Relaxed crystal structures

PbSn3Se4 (Pm-3m), relaxed in r2SCAN+rVV10:
{"group": "Pm-3m", "cell": {"a": 6.028}, "sites": [["Pb", "1a", 0, 0, 0], ["Sn", "3c", 0, 0.5, 0.5], ["Se", "1b", 0.5, 0.5, 0.5], ["Se", "3d", 0.5, 0, 0]]}

In2SnSe (R3m), relaxed in r2SCAN+rVV10:
{"group": "R3m", "cell": {"a": 4.62, "c": 21.537}, "sites": [["In", "3a", 0, 0, 0], ["Sn", "3a", 0, 0, 0.1298], ["In", "3a", 0, 0, 0.4922], ["Se", "3a", 0, 0, 0.6201]]}

Bi2Sn3Se3 (Pm-3m), relaxed in r2SCAN+rVV10:
{"group": "Pm-3m", "cell": {"a": 6.09}, "sites": [["Bi", "1a", 0, 0, 0], ["Sn", "3c", 0, 0.5, 0.5], ["Bi", "1b", 0.5, 0.5, 0.5], ["Se", "3d", 0.5, 0, 0]]}

Pd3Sn2Se2 (R-3m), relaxed in r2SCAN+rVV10:
{"group": "R-3m", "cell": {"a": 5.849, "c": 14.155}, "sites": [["Pd", "9d", 0.5, 0, 0.5], ["Sn", "3a", 0, 0, 0], ["Sn", "3b", 0, 0, 0.5], ["Se", "6c", 0, 0, 0.2932]]}

Sn4PoSe3 (Pm-3m), relaxed in r2SCAN+rVV10:
{"group": "Pm-3m", "cell": {"a": 6.132}, "sites": [["Sn", "1a", 0, 0, 0], ["Sn", "3c", 0, 0.5, 0.5], ["Po", "1b", 0.5, 0.5, 0.5], ["Se", "3d", 0.5, 0, 0]]}
